Relaxed structures from a DFT study of an O vacancy near the interface of amorphous Al2O3 on amorphous InGaZnO4

They can include metastable forms and reference structures, such as a clean host or a free molecule. Learned potentials proposed many of the starting structures, and made any amorphous part.

A periodic cell (Al52Ga20In20O157Zn20, charge +1, net moment 1 μB), relaxed in HSE06:
269
Lattice="11 0 0 0 11 0 0 0 25.6374" pbc="T T T"
O 7.559 9.449 0.215
O 0.249 9.898 0.221
Ga 8.3 3.722 0.301
In 2.574 3.931 0.504
Zn 6.934 0.214 0.702
Zn 3.54 0.539 0.687
O 5.674 7.189 0.661
In 9.388 9.059 1.03
Ga 5.68 5.299 1.066
O 8.971 5.301 1.06
In 10.936 6.115 1.127
In 3.559 7.49 1.105
O 1.379 7.701 1.133
O 5.834 3.214 1.169
O 3.828 5.37 1.323
O 9.069 2.671 1.641
Zn 10.982 2.885 1.638
O 0.364 0.943 1.727
O 3.043 2.179 1.686
O 3.284 9.879 1.712
Zn 1.411 9.632 1.817
O 0.912 4.486 2.186
O 5.812 0.284 2.386
O 8.727 10.571 2.448
O 9.611 7.508 2.498
Ga 5.765 2.113 2.562
O 6.355 5.569 2.864
Zn 8.396 5.783 2.894
Ga 10.289 0.304 3.05
O 4.242 7.7 3.123
Ga 2.812 2.031 3.481
Zn 8.829 2.883 3.539
O 0.317 9.707 3.455
In 4.178 9.888 3.58
O 1.036 6.708 3.759
O 7.105 2.113 3.857
O 4.57 2.698 3.873
Ga 10.675 7.937 3.936
Zn 4.947 4.705 3.962
Ga 1.323 4.868 3.986
In 7.302 10.898 4.121
O 1.552 3.008 4.332
O 9.274 4.588 4.267
Zn 2.847 7.111 4.333
O 2.857 0.442 4.441
In 5.954 7.336 4.355
O 10.048 1.453 4.467
O 5.924 9.404 4.529
O 3.179 5.17 4.635
O 7.842 6.953 5.043
Zn 1.423 10.049 5.025
O 2.918 8.856 5.17
Ga 5.792 2.471 5.418
O 8.667 10.069 5.484
O 6.134 4.29 5.56
Zn 0.144 2.947 5.69
O 10.605 8.147 5.73
O 6.512 0.895 5.958
O 0.857 4.915 5.961
In 8.217 5.066 5.956
O 4.952 6.836 6.205
In 9.699 0.541 6.441
Zn 2.779 0.917 6.535
O 4.171 2.418 6.504
In 2.783 4.145 6.503
In 8.619 8.259 6.587
Zn 0.255 6.576 6.727
O 0.722 10.753 6.69
In 3.825 8.364 6.991
O 9.781 2.587 7.062
O 1.601 2.491 7.171
O 9.382 6.347 7.374
O 4.027 10.54 7.395
Zn 5.622 5.405 7.454
O 1.697 7.753 7.627
In 6.346 10.817 7.671
O 7.437 4.467 7.81
O 6.992 8.818 7.821
Ga 0.76 9.361 7.899
O 8.378 0.465 8.124
Ga 4.433 2.561 8.344
O 4.015 4.379 8.326
In 8.098 2.594 8.528
O 10.06 9.096 8.611
O 6.092 1.973 8.752
In 0.251 2.912 8.755
Zn 8.637 5.498 9.012
O 4.126 8.385 9.093
O 5.768 6.129 9.313
Ga 3.82 10.29 9.274
O 1.925 9.808 9.358
O 3.454 1.447 9.485
O 10.912 1.055 9.609
O 9.492 3.783 9.641
Zn 2.183 7.651 9.596
In 6.249 8.145 9.666
O 5.656 10.427 9.759
In 9.268 10.901 9.945
O 1.631 3.818 10.043
Ga 9.893 7.925 10.087
O 8.258 7.051 10.194
O 0.375 6.906 10.273
Zn 1.408 0.258 10.415
Ga 4.507 5.324 10.357
Zn 6.155 1.192 10.594
O 8.083 1.506 10.609
Ga 2.864 2.663 10.841
O 3.034 6.442 10.856
O 9.762 9.373 11.283
In 1.042 5.322 11.44
O 4.074 3.872 11.451
O 2.087 1.323 11.787
In 9.197 2.835 11.756
O 3.324 9.434 11.85
Zn 7.506 6.258 11.94
O 5.413 6.083 12
Ga 4.177 7.598 11.98
O 5.846 8.584 11.959
O 5.256 1.227 12.263
O 10.884 3.81 12.29
O 8.057 4.498 12.367
Zn 4.965 10.36 12.474
O 10.136 1.125 12.837
Ga 9.79 8.873 13.067
Ga 0.931 1.229 13.188
O 8.264 7.74 13.164
Zn 4.566 4.866 13.274
O 0.558 8.218 13.334
Ga 2.28 9.135 13.377
O 3.26 7.42 13.527
O 1.031 5.512 13.584
Ga 5.978 2.002 13.727
O 7.828 2.186 13.815
Ga 6.67 8.443 13.75
O 5.911 3.797 14.048
O 1.475 10.705 14.023
Al 0.144 4.04 14.082
Al 7.783 4.061 14.057
O 6.263 10.198 14.101
O 1.171 2.617 14.28
Al 0.777 6.925 14.551
O 9.507 9.88 14.554
In 9.286 0.999 14.806
O 9.49 3.948 14.809
O 7.458 5.572 15.026
O 3.161 9.252 15.131
O 4.157 5.682 15.246
O 5.771 7.613 15.231
Al 3.686 7.515 15.333
O 5.344 1.438 15.407
O 10.254 7.153 15.424
Al 6.194 10.914 15.714
Al 5.834 5.692 15.838
O 2.014 6.794 15.757
Al 1.979 10.399 15.759
O 3.111 3.406 15.857
O 0.702 4.289 16.048
Al 8.714 6.424 15.972
Al 9.895 8.884 15.965
Al 1.438 2.538 16.074
Al 2.495 5.059 16.068
O 7.844 0.279 16.243
O 2.242 1.001 16.33
O 10.546 1.905 16.325
Al 4.623 2.757 16.439
O 8.285 8.162 16.368
O 0.467 9.603 16.415
Al 9.836 3.576 16.637
O 5.759 4.104 16.787
O 5.57 9.716 16.823
Al 6.592 8.197 16.943
O 8.095 2.805 17.205
O 8.951 5.142 17.183
O 3.975 7.638 17.29
O 6.647 6.378 17.381
Al 7.305 4.326 17.614
O 2.729 10.136 17.678
Al 7.925 1.156 17.781
O 2.536 5.207 17.846
Al 4.204 9.282 17.845
O 4.301 1.924 17.945
O 1.534 2.582 18.063
Al 0.972 9.557 18.14
Al 2.637 1.051 18.161
Al 2.75 6.864 18.343
O 10.328 3.5 18.476
O 6.508 0.543 18.65
Al 1.177 4.31 18.644
O 1.393 7.925 18.598
O 9.362 0.819 18.748
Al 10.917 1.803 18.717
O 6.796 8.491 18.72
O 10.228 9.084 18.665
O 0.898 0.21 18.849
O 0.131 5.732 18.912
Al 9.472 5.029 19.229
Al 7.226 6.769 19.153
O 7.487 4.718 19.329
Al 10.704 7.421 19.32
O 8.96 6.804 19.358
Al 5.129 1.498 19.48
O 4.569 9.329 19.625
Al 9.493 10.315 19.684
Al 6.399 9.956 19.793
O 3.347 0.867 19.892
O 3.488 6.724 19.95
O 1.905 4.238 20.347
O 5.973 6.375 20.357
O 0.474 1.916 20.479
O 5.988 2.792 20.468
O 8 10.201 20.524
Al 0.995 0.192 20.747
Al 4.866 7.752 20.746
Al 6.166 4.611 20.793
O 5.574 0.339 20.881
O 2.075 9.744 20.858
O 9.791 4.674 20.955
O 0.114 7.454 21.04
Al 3.772 10.453 20.954
Al 2.973 5.471 21.068
O 10.449 10.398 21.114
O 6.22 8.777 21.447
Al 1.331 3.006 21.491
O 4.392 4.566 21.658
Al 6.598 1.65 21.823
Al 0.074 5.76 21.83
Al 1.673 8.158 21.782
O 3.631 8.238 22.011
Al 7.599 9.618 22.141
O 1.849 6.273 22.163
O 8.259 2.334 22.252
O 7.192 4.843 22.309
Al 8.873 4.185 22.396
O 2.708 2.443 22.512
O 1.018 0.455 22.556
O 0.474 3.982 22.648
O 3.879 10.926 22.767
Al 4.153 3.357 22.93
Al 10.618 10.233 22.888
O 6.996 0.1 23.017
O 9.064 9.064 22.993
O 5.61 2.374 23.143
O 9.787 5.917 23.094
Al 2.484 0.843 23.322
O 0.778 8.847 23.282
O 5.038 6.45 23.627
Al 4.146 7.911 23.646
Al 6.581 5.746 23.713
Al 5.36 10.831 23.747
Al 9.28 7.445 23.754
Al 8.695 1.707 23.864
O 9.996 0.526 24.183
O 9.322 3.521 24.198
O 7.585 7.147 24.199
O 5.364 9.124 24.245
Al 0.105 3.917 24.331
O 4.056 3.454 24.698
O 2.843 8.061 24.8
O 2.144 0.522 24.98
Al 5.717 2.63 25.028
Al 1.044 8.383 25.012
O 6.685 4.599 25.105
O 7.509 1.949 25.187
O 1.007 5.12 25.219
O 10.27 7.645 25.22
Al 6.542 8.197 25.189
O 5.203 0.793 25.251
O 0.581 2.564 25.351
Al 0.43 0.735 25.494

A periodic cell (Al104Ga40In40O315Zn40, charge +2), relaxed in HSE06:
539
Lattice="11 11 0 -11 11 0 0 0 25.6374" pbc="T T T"
O -3.433 9.461 0.236
O 7.557 9.458 0.204
O 0.258 9.904 0.234
O 0.242 20.91 0.22
Ga -2.698 3.744 0.304
Ga -2.704 14.739 0.296
In 2.576 3.95 0.498
In 2.578 14.94 0.481
O -5.315 7.198 0.645
O 5.685 7.192 0.658
Zn -4.089 11.226 0.678
Zn 6.917 11.221 0.674
Zn 3.544 11.532 0.673
Zn -7.47 11.564 0.674
In -1.598 9.076 1.044
In -1.619 20.067 1.025
O -2.032 5.322 1.081
In -0.06 6.128 1.133
In -7.432 7.502 1.066
In 3.566 7.508 1.087
O 1.38 7.706 1.138
Ga -5.322 16.309 1.075
O -2.024 16.312 1.064
Ga 5.683 16.307 1.055
In -0.058 17.129 1.127
O 1.386 18.713 1.107
O -5.172 14.226 1.173
O 5.841 14.222 1.172
O 3.827 5.384 1.318
O 3.829 16.389 1.29
O -1.909 2.685 1.623
Zn 0.001 2.901 1.635
O 3.335 9.793 1.599
O 3.06 13.204 1.636
O -1.947 13.679 1.633
Zn -0.036 13.884 1.612
O 0.376 0.958 1.724
O -7.719 9.916 1.708
O 0.37 11.956 1.726
O -7.955 13.198 1.683
Zn -9.584 9.637 1.809
Zn 1.451 9.647 1.822
O 0.923 4.504 2.19
O 0.898 15.471 2.173
O 5.801 11.28 2.349
O 8.746 10.571 2.45
O -5.176 11.303 2.375
O -1.346 7.534 2.515
O -2.225 10.567 2.491
O -1.396 18.518 2.496
Ga -5.22 13.127 2.569
Ga 5.783 13.108 2.566
O -4.636 5.583 2.851
Zn -2.57 5.811 2.925
O -4.642 16.564 2.876
Zn -2.599 16.78 2.9
Ga 10.306 11.306 3.045
O -6.737 7.736 3.066
O 4.271 7.668 3.12
Ga -0.659 11.302 3.082
Ga 2.828 13.027 3.432
Zn -2.179 2.878 3.518
O 0.387 9.73 3.483
In 4.24 9.867 3.486
Ga -8.178 13.034 3.477
Zn -2.165 13.881 3.533
O 0.331 20.715 3.453
In -6.807 9.903 3.566
O 1.036 17.721 3.688
O 1.051 6.703 3.784
O 7.134 13.069 3.824
Ga -0.263 7.981 3.943
O -3.884 13.114 3.862
O -6.421 13.694 3.889
O 4.583 13.677 3.881
Ga 1.331 15.875 3.948
Ga -0.316 18.945 3.924
Ga 1.342 4.872 3.998
Zn -6.042 15.702 3.99
Zn 4.976 15.683 3.953
In -3.664 10.922 4.121
In 7.325 10.905 4.12
O 2.89 11.357 4.13
Zn 2.861 18.108 4.245
O 1.556 3.015 4.313
O -1.7 4.562 4.27
Zn 2.861 7.117 4.323
In -5.012 7.352 4.261
O -1.743 15.584 4.273
In 5.966 7.322 4.371
O -8.131 11.451 4.442
O 1.623 14.01 4.363
O -0.933 1.444 4.471
O -5.035 9.416 4.475
O 5.973 9.385 4.466
O -0.918 12.476 4.477
O 3.19 16.183 4.538
O 3.191 5.165 4.671
O -3.132 6.929 4.977
Zn -9.57 10.061 5.032
Zn 1.582 10.2 5.018
O -8.099 8.84 5.106
O 2.947 8.85 5.144
O -3.16 17.932 5.075
Ga -5.219 13.474 5.45
O -2.31 10.125 5.522
O 8.68 10.056 5.491
Ga 5.695 13.421 5.498
O 6.14 15.238 5.526
Zn 0.144 2.922 5.645
O -4.852 15.279 5.573
O -0.397 8.148 5.736
Zn 0.1 13.991 5.668
O -0.402 19.132 5.715
In -2.786 5.039 5.936
O 0.841 15.932 5.867
O 0.872 4.908 5.996
O -4.466 11.914 5.965
O 6.582 11.905 5.957
In -2.778 16.039 5.983
O -6.006 6.862 6.078
O 4.97 6.802 6.231
In 2.771 15.046 6.349
In 9.697 11.537 6.442
In 2.789 4.126 6.534
In -2.368 8.257 6.532
In -1.272 11.601 6.487
Zn -8.156 11.905 6.548
O 4.126 13.337 6.58
O -6.818 13.441 6.556
In -2.375 19.248 6.596
Zn 0.254 6.58 6.73
O -10.295 10.729 6.698
O 0.786 10.799 6.691
Zn 0.273 17.567 6.695
In -7.174 8.318 6.911
O -1.234 2.606 7.031
In 3.833 8.344 6.965
O -1.325 13.671 7.019
O 1.59 2.47 7.137
Zn 2.713 11.971 7.096
O -6.889 10.458 7.23
O 1.464 13.568 7.177
O 4.141 10.425 7.304
Zn 5.59 16.407 7.329
O -1.64 6.342 7.352
O -1.596 17.338 7.378
Zn -5.393 16.397 7.532
O 1.697 7.766 7.604
In -4.591 10.784 7.633
O 1.697 18.73 7.599
In 6.354 10.838 7.68
O -3.572 4.43 7.765
O -3.969 8.791 7.763
O 7.021 8.822 7.842
O -3.592 15.519 7.845
Ga 0.761 9.373 7.873
Ga 0.776 20.337 7.915
O 3.955 15.514 7.987
O 8.432 11.457 8.146
O -2.605 11.502 8.155
O 3.986 4.337 8.428
Ga -6.653 13.503 8.45
In -2.944 13.626 8.544
In 8.069 13.578 8.526
Ga 4.401 13.743 8.548
O -0.954 9.168 8.561
In 0.203 3.027 8.653
O 6.071 12.916 8.667
O -0.905 20.101 8.673
O -4.949 13.004 8.808
In 0.237 14.079 8.801
Zn -2.476 5.534 8.978
O -6.842 8.389 8.987
Zn -2.366 16.543 9.031
O 4.144 8.396 9.081
Ga -7.136 10.282 9.121
O 3.311 12.206 9.104
O -5.141 6.137 9.199
Ga 3.877 10.302 9.2
O -9.056 9.797 9.322
O 1.92 9.844 9.317
O -7.616 12.162 9.264
O 5.682 6.128 9.38
O -0.041 12.145 9.5
O -1.55 3.833 9.624
Zn 2.193 7.815 9.591
In -4.753 8.149 9.61
O -1.553 14.83 9.647
Zn 2.214 18.636 9.577
O -0.064 1.229 9.676
In 6.242 8.148 9.675
O -5.274 10.378 9.682
O 5.691 10.432 9.792
O 1.513 4.093 9.866
Ga -1.191 8.024 10.029
In 9.366 10.947 9.972
In -1.639 11.015 9.985
O 1.649 14.933 10.025
Zn -9.35 11.521 10.099
Zn 1.645 11.581 10.134
O -2.77 7.08 10.175
O 0.331 7.091 10.222
O -2.726 18.082 10.216
Ga -1.055 18.937 10.167
Ga 4.662 16.321 10.311
Ga 4.357 5.325 10.392
O 4.494 14.466 10.355
O 0.443 17.946 10.397
Zn -4.828 12.125 10.585
Zn 6.161 12.283 10.573
O 8.122 12.546 10.598
O -2.915 12.552 10.602
O 3.207 17.472 10.741
O 2.963 6.565 10.85
Ga 2.857 14.058 11.193
Ga 2.085 3.115 11.332
O -1.356 9.421 11.262
O -1.261 20.408 11.328
In 1.021 5.647 11.441
In 1.16 16.347 11.616
In -1.632 2.884 11.652
O 3.623 4.062 11.662
O -8.944 12.375 11.747
O 2.184 12.442 11.721
In -1.821 13.866 11.776
Zn -3.489 6.241 11.94
O -5.138 8.522 11.932
O -7.66 9.365 11.888
O 3.37 9.435 11.86
O -5.537 5.95 11.959
O 5.351 6.046 12.001
Ga -6.784 7.539 11.964
Ga 4.19 7.615 12.004
O 5.876 8.555 11.959
Zn -3.521 17.286 11.958
O 0.319 3.695 12.145
O -5.72 12.188 12.245
O 5.268 12.274 12.25
O -0.069 14.708 12.277
O -2.687 4.539 12.362
Zn 5 10.395 12.425
O -2.931 15.542 12.394
Zn -6.075 10.331 12.489
O 2.834 15.305 12.505
O -0.873 1.218 12.836
O -0.857 12.087 12.77
Ga -1.231 8.931 13.047
Ga 0.956 12.285 13.071
Ga -1.22 19.911 13.117
Ga 0.931 1.144 13.172
O -2.717 7.74 13.156
O -2.731 18.766 13.2
Zn 4.481 4.867 13.325
O 0.538 8.268 13.323
Ga 2.276 9.172 13.347
Ga -8.723 9.053 13.378
Zn 4.349 15.951 13.412
O 0.528 19.248 13.442
O 0.787 5.611 13.538
O 3.217 7.409 13.518
O 3.3 18.317 13.518
Ga -4.32 8.428 13.73
Ga -5.022 13 13.695
Ga 5.935 13.106 13.711
O 0.588 16.618 13.655
Ga 6.675 8.468 13.77
O -3.176 13.185 13.76
O 7.778 13.221 13.843
O 5.924 14.926 13.934
Al -3.161 4.067 14.009
O -9.481 10.673 14.003
O 1.505 10.765 13.959
O -5.104 14.8 14.029
Al 0.226 4.018 14.088
O -4.752 10.172 14.08
O 6.24 10.214 14.087
Al 0.064 15.005 14.07
Al -3.237 15.072 14.069
O 1.221 2.566 14.254
O 1.029 13.552 14.341
O -1.509 9.921 14.542
Al 0.723 6.993 14.579
O 9.507 9.951 14.588
O -1.442 3.859 14.748
Al 0.632 17.963 14.688
In -1.673 12.054 14.781
In 9.251 12.069 14.806
O -1.559 14.835 14.843
O -3.471 5.56 15.008
O -3.54 16.597 15.031
O -7.854 9.197 15.119
O 3.112 9.254 15.121
O -5.216 7.574 15.2
O 5.729 7.633 15.222
O 4.148 5.694 15.256
Al -7.328 7.476 15.342
Al 3.659 7.529 15.318
O -5.636 12.436 15.387
O 5.308 12.483 15.375
O 4.151 16.68 15.359
O -0.762 7.216 15.486
O -0.816 18.233 15.629
O 1.999 6.777 15.733
Al -9.003 10.388 15.741
Al 1.949 10.441 15.705
Al -4.787 10.906 15.686
Al 6.163 10.957 15.685
O 1.988 17.765 15.747
O 3.137 3.41 15.842
Al -5.128 5.647 15.773
Al -5.167 16.71 15.827
O 3.076 14.405 15.862
O 0.747 4.285 15.975
Al -2.303 6.471 16.011
Al -1.146 8.948 15.975
Al 1.477 2.523 16.056
Al 2.513 5.06 16.078
Al 1.405 13.531 16.097
O 0.668 15.274 16.11
Al 2.461 16.047 16.105
Al -2.391 17.503 16.086
Al -1.161 19.979 16.051
O -3.143 11.288 16.217
O 7.81 11.314 16.235
O -0.417 1.902 16.339
O -8.714 11.992 16.31
O 2.241 12.01 16.336
O -2.754 8.211 16.358
O 8.188 8.28 16.357
O 0.449 9.651 16.387
O -0.473 12.878 16.431
Al -6.352 13.754 16.421
Al 4.592 13.763 16.444
O 0.473 20.643 16.406
Al -1.142 3.571 16.615
Al -1.173 14.574 16.663
O 5.79 15.071 16.741
O -5.439 9.712 16.789
O 5.518 9.772 16.809
O -5.243 15.127 16.78
Al -4.445 8.181 16.916
Al 6.516 8.25 16.937
O -2.011 5.137 17.155
O -2.929 13.789 17.235
O 8.133 13.812 17.192
O -2.081 16.133 17.197
O -4.306 6.351 17.334
O -7.025 7.64 17.297
O 3.968 7.657 17.287
O -4.322 17.422 17.346
Al -3.675 4.33 17.584
Al -3.706 15.301 17.628
O -8.259 10.136 17.668
O 2.708 10.152 17.689
O 2.534 5.214 17.847
Al -6.785 9.285 17.84
Al 4.176 9.308 17.85
Al -3.081 12.133 17.772
Al 7.913 12.171 17.777
O -6.676 12.931 17.932
O 4.291 12.934 17.95
O 2.522 16.211 17.874
O 1.561 2.586 18.038
Al 0.963 9.575 18.11
Al -8.339 12.053 18.144
O 1.526 13.583 18.079
Al 0.984 20.569 18.118
Al 2.622 12.057 18.167
Al 2.741 6.876 18.339
Al 2.746 17.871 18.349
O -0.639 3.511 18.454
O -0.691 14.509 18.5
O 1.381 7.938 18.567
O -0.785 9.089 18.631
O -4.5 11.513 18.638
Al 1.147 15.311 18.642
O 1.385 18.937 18.588
O -0.795 20.098 18.602
Al -0.073 1.8 18.667
Al 1.19 4.304 18.66
O -4.245 8.464 18.699
O 6.738 8.509 18.717
O 6.503 11.564 18.656
O 9.361 11.824 18.726
Al -0.11 12.797 18.68
O -10.096 11.214 18.829
O 0.875 11.211 18.848
O -1.664 11.811 18.763
O 0.149 5.734 18.923
O 0.11 16.746 18.899
Al -3.775 6.755 19.13
Al -3.797 17.792 19.143
Al -1.517 5.032 19.208
Al -1.547 16.047 19.216
O -3.505 4.721 19.303
O -2.037 6.808 19.315
Al -0.294 7.43 19.297
O -3.542 15.742 19.329
O -2.06 17.833 19.322
Al -0.306 18.434 19.291
Al -5.861 12.494 19.473
Al 5.119 12.514 19.483
O -6.435 9.333 19.622
O 4.545 9.35 19.631
Al -1.511 10.307 19.678
Al 9.485 10.32 19.66
Al -4.607 9.944 19.782
Al 6.38 9.977 19.795
O 3.475 6.735 19.945
O -7.64 11.868 19.875
O 3.335 11.884 19.897
O 3.479 17.732 19.956
O 1.916 4.232 20.349
O -5.031 6.37 20.334
O 0.477 1.925 20.445
O 5.958 6.392 20.353
O 1.875 15.251 20.352
O -3.005 10.162 20.508
O 7.995 10.198 20.506
O 0.452 12.919 20.468
O -5.01 13.796 20.46
O 5.988 13.804 20.463
Al -6.137 7.749 20.738
Al 4.853 7.77 20.739
Al -10.011 11.202 20.724
Al 0.973 11.201 20.74
O -8.931 9.756 20.846
Al -4.842 15.623 20.79
Al 6.162 15.616 20.786
O -1.218 4.687 20.94
O 2.06 9.756 20.862
Al -7.23 10.453 20.945
O -5.418 11.34 20.878
O 5.567 11.355 20.881
O -1.235 15.708 20.945
O 0.104 7.471 21.023
Al 3.751 10.468 20.952
O 0.103 18.473 21.016
Al 2.968 5.479 21.067
O -0.564 10.393 21.112
Al 2.955 16.474 21.066
O -0.554 21.398 21.086
O -4.789 8.768 21.448
O 6.207 8.794 21.445
Al 1.321 3.003 21.486
Al 1.307 14.007 21.483
O 4.381 15.573 21.647
O 4.389 4.575 21.654
Al 0.063 5.774 21.811
Al 1.659 8.17 21.78
Al -4.401 12.658 21.817
Al 6.598 12.661 21.821
Al 0.059 16.776 21.813
Al 1.665 19.17 21.768
O 3.618 8.24 22.006
O -7.375 8.256 21.999
Al -3.408 9.615 22.134
Al 7.595 9.627 22.129
O 1.832 6.278 22.151
O 1.832 17.288 22.156
O -3.811 4.856 22.302
O -2.741 13.344 22.25
O 8.26 13.346 22.251
O -3.815 15.851 22.307
Al -2.127 4.199 22.39
Al -2.13 15.195 22.391
O -9.994 11.474 22.532
O -8.298 13.45 22.508
O 2.691 13.457 22.511
O 0.454 3.98 22.637
O 1 11.467 22.552
O 0.441 14.985 22.636
O -7.127 10.934 22.756
O 3.865 10.936 22.76
Al -0.394 10.239 22.887
Al -6.85 14.363 22.923
Al 4.148 14.362 22.917
Al -0.39 21.247 22.868
O -1.945 9.072 22.995
O 9.06 9.077 22.981
O -4.001 11.107 23.008
O 6.991 11.107 23.006
O -1.216 5.929 23.082
O -5.395 13.377 23.136
O 5.608 13.386 23.133
O -1.214 16.933 23.09
O 0.764 8.853 23.283
Al -8.526 11.847 23.308
Al 2.469 11.853 23.315
O 0.771 19.864 23.269
O -5.962 6.468 23.608
O 5.036 6.455 23.625
Al -6.845 7.935 23.629
Al 4.137 7.913 23.638
Al -4.422 5.76 23.707
Al 5.351 10.836 23.732
Al -5.643 10.85 23.733
Al -4.421 16.754 23.712
Al -1.723 18.459 23.748
Al -1.718 7.455 23.754
Al -2.31 12.713 23.863
Al 8.697 12.726 23.865
O -1.682 3.538 24.201
O -3.413 7.158 24.195
O -5.624 9.143 24.239
O 5.352 9.13 24.241
O -1.014 11.527 24.189
O 9.995 11.539 24.173
O -1.69 14.534 24.2
O -3.418 18.158 24.191
Al 0.104 3.924 24.325
Al 0.094 14.925 24.323
O -6.945 14.465 24.692
O 4.064 14.473 24.684
O 2.825 8.039 24.778
O 2.847 19.091 24.779
Al 1.04 8.387 25.015
O -8.865 11.525 24.965
O 2.138 11.528 24.973
Al -5.287 13.645 25.025
Al 5.715 13.641 25.022
Al 1.041 19.403 24.998
O -4.311 4.613 25.101
O -4.317 15.607 25.106
O 1.001 5.127 25.217
O -0.734 7.654 25.224
Al -4.445 8.215 25.186
Al 6.537 8.206 25.181
O -5.807 11.807 25.24
O 5.198 11.805 25.23
O -3.501 12.956 25.182
O 7.506 12.96 25.183
O 1.002 16.124 25.214
O -0.733 18.659 25.214
O 0.584 2.572 25.344
O 0.567 13.566 25.335
Al 0.425 0.745 25.489
Al 0.427 11.738 25.492
